Relaxed surfaces of YCuPb (P63mc)

Miller indices refer to the conventional cell with roughly a = 4.6 Å, c = 7.4 Å. A slab's termination, or an adsorbate's site, needn't be the most stable one. Unless it was free, the lattice is the bulk crystal's, which may come from another functional.

A (10-12) slab (6 Cu, 6 Pb and 6 Y atoms), relaxed in RPBE with the first 6 atoms held:
18
Lattice="4.6735 0 0 0 11.029 0 0 0 22.2429" pbc="T T F"
Pb 0 10.78 10.399
Cu 2.337 5.755 10.928
Y 2.337 2.111 10.963
Y 0 7.626 10.963
Pb 0 4.275 11.315
Cu 2.337 10.279 11.844
Pb 2.337 2.728 7.581
Y 0 4.978 8.205
Cu 0 8.632 8.326
Y 2.337 10.57 8.321
Pb 2.337 7.188 8.375
Cu 0 2.063 8.933
Cu 0 2.234 13.162
Pb 2.337 7.791 13.34
Y 2.337 4.52 13.63
Cu 0 6.378 13.676
Y 0 10.14 13.686
Pb 2.337 1.209 14.225

A (10-12) slab (6 Cu, 6 Pb and 6 Y atoms), relaxed in RPBE with the first 10 atoms held:
18
Lattice="4.6735 0 0 0 11.029 0 0 0 22.2429" pbc="T T F"
Pb 2.337 2.728 6.331
Y 0 4.978 6.955
Pb 2.337 7.188 7.125
Cu 0 8.632 7.076
Y 2.337 10.57 7.071
Cu 0 2.063 7.683
Pb 0 10.78 9.149
Y 2.337 2.111 9.713
Cu 2.337 5.755 9.678
Y 0 7.626 9.713
Pb 0 4.337 10.14
Cu 2.337 10.218 10.602
Cu 0 2.229 11.911
Pb 2.337 7.78 12.103
Y 2.337 4.516 12.408
Cu 0 6.385 12.439
Y 0 10.131 12.439
Pb 2.337 1.201 12.967

A (10-12) slab (6 Cu, 6 Pb and 6 Y atoms), relaxed in RPBE with the first 8 atoms held:
18
Lattice="4.6735 0 0 0 11.029 0 0 0 22.2429" pbc="T T F"
Pb 2.337 1.209 6.768
Cu 0 6.378 7.317
Y 0 10.14 7.307
Y 2.337 4.52 7.363
Pb 2.337 7.791 7.653
Cu 0 2.234 7.831
Cu 2.337 10.279 9.149
Pb 0 4.275 9.678
Y 0 7.573 10.043
Y 2.337 2.107 10.094
Cu 2.337 5.67 10.277
Pb 0 10.768 10.537
Cu 0 2.006 12.097
Y 2.337 10.544 12.644
Pb 2.337 7.18 12.719
Cu 0 8.623 12.655
Y 0 4.943 12.806
Pb 2.337 2.694 13.446

A (10-12) slab with C added as an adsorbate (1 C, 12 Cu, 12 Pb and 12 Y atoms), relaxed in RPBE with the first 20 atoms held:
37
Lattice="9.347 0 0 0 11.029 0 0 0 22.2429" pbc="T T F"
Pb 2.337 2.728 6.331
Pb 7.01 2.728 6.331
Y 0 4.978 6.955
Y 4.673 4.978 6.955
Pb 2.337 7.188 7.125
Pb 7.01 7.188 7.125
Cu 0 8.632 7.076
Cu 4.673 8.632 7.076
Y 2.337 10.57 7.071
Y 7.01 10.57 7.071
Cu 0 2.063 7.683
Cu 4.673 2.063 7.683
Pb 0 10.78 9.149
Pb 4.673 10.78 9.149
Y 2.337 2.111 9.713
Y 7.01 2.111 9.713
Cu 2.337 5.755 9.678
Cu 7.01 5.755 9.678
Y 0 7.626 9.713
Y 4.673 7.626 9.713
Pb 0 4.295 10.087
Pb 4.673 4.367 10.168
Cu 2.341 10.244 10.585
Cu 7.006 10.245 10.585
Cu 4.674 2.218 11.878
Pb 2.312 7.84 12.09
Pb 7.035 7.84 12.09
Cu 0 2.553 12.446
Y 0 10.192 12.425
Y 2.305 4.56 12.527
Y 7.042 4.56 12.527
Cu 0 6.488 12.523
Cu 4.674 6.6 12.463
Y 4.673 10.14 12.452
C 0 4.539 12.674
Pb 2.349 1.19 12.932
Pb 6.998 1.19 12.932

A (10-12) slab with C added as an adsorbate (1 C, 12 Cu, 12 Pb and 12 Y atoms), relaxed in RPBE with the first 16 atoms held:
37
Lattice="9.347 0 0 0 11.029 0 0 0 22.2429" pbc="T T F"
Pb 2.337 1.209 6.768
Pb 7.01 1.209 6.768
Cu 0 6.378 7.317
Cu 4.673 6.378 7.317
Y 0 10.14 7.307
Y 4.673 10.14 7.307
Y 2.337 4.52 7.363
Y 7.01 4.52 7.363
Pb 2.337 7.791 7.653
Pb 7.01 7.791 7.653
Cu 0 2.234 7.831
Cu 4.673 2.234 7.831
Cu 2.337 10.279 9.149
Cu 7.01 10.279 9.149
Pb 0 4.275 9.678
Pb 4.673 4.275 9.678
Y 2.346 2.133 10.138
Y 7.001 2.133 10.138
Y 4.673 7.589 10.067
Y 0 7.655 10.133
Cu 2.329 5.668 10.238
Cu 7.018 5.668 10.238
Pb 0 10.976 10.366
Pb 4.673 10.751 10.562
Cu 4.673 1.971 12.133
Cu 0 1.494 12.741
Pb 2.308 7.082 12.7
Pb 7.039 7.082 12.7
Cu 4.673 8.449 12.711
Y 0 4.84 12.792
Y 4.673 4.908 12.809
C 0 10.471 12.843
Y 2.297 10.476 12.762
Y 7.05 10.476 12.762
Cu 0 8.525 12.871
Pb 2.365 2.731 13.442
Pb 6.981 2.731 13.442

A (10-12) slab (12 Cu, 12 Pb and 12 Y atoms), relaxed in RPBE with the first 20 atoms held:
36
Lattice="9.347 0 0 0 11.029 0 0 0 22.2429" pbc="T T F"
Pb 2.337 2.728 6.331
Pb 7.01 2.728 6.331
Y 0 4.978 6.955
Y 4.673 4.978 6.955
Pb 2.337 7.188 7.125
Pb 7.01 7.188 7.125
Cu 0 8.632 7.076
Cu 4.673 8.632 7.076
Y 2.337 10.57 7.071
Y 7.01 10.57 7.071
Cu 0 2.063 7.683
Cu 4.673 2.063 7.683
Pb 0 10.78 9.149
Pb 4.673 10.78 9.149
Y 2.337 2.111 9.713
Y 7.01 2.111 9.713
Cu 2.337 5.755 9.678
Cu 7.01 5.755 9.678
Y 0 7.626 9.713
Y 4.673 7.626 9.713
Pb 0 4.337 10.138
Pb 4.673 4.338 10.138
Cu 2.337 10.216 10.606
Cu 7.01 10.216 10.606
Cu 0 2.215 11.894
Cu 4.673 2.211 11.889
Pb 2.336 7.779 12.117
Pb 7.011 7.779 12.117
Y 2.338 4.519 12.409
Y 7.009 4.519 12.409
Cu 0 6.373 12.421
Cu 4.673 6.38 12.422
Y 0 10.123 12.444
Y 4.673 10.122 12.444
Pb 2.337 1.207 12.968
Pb 7.01 1.207 12.968
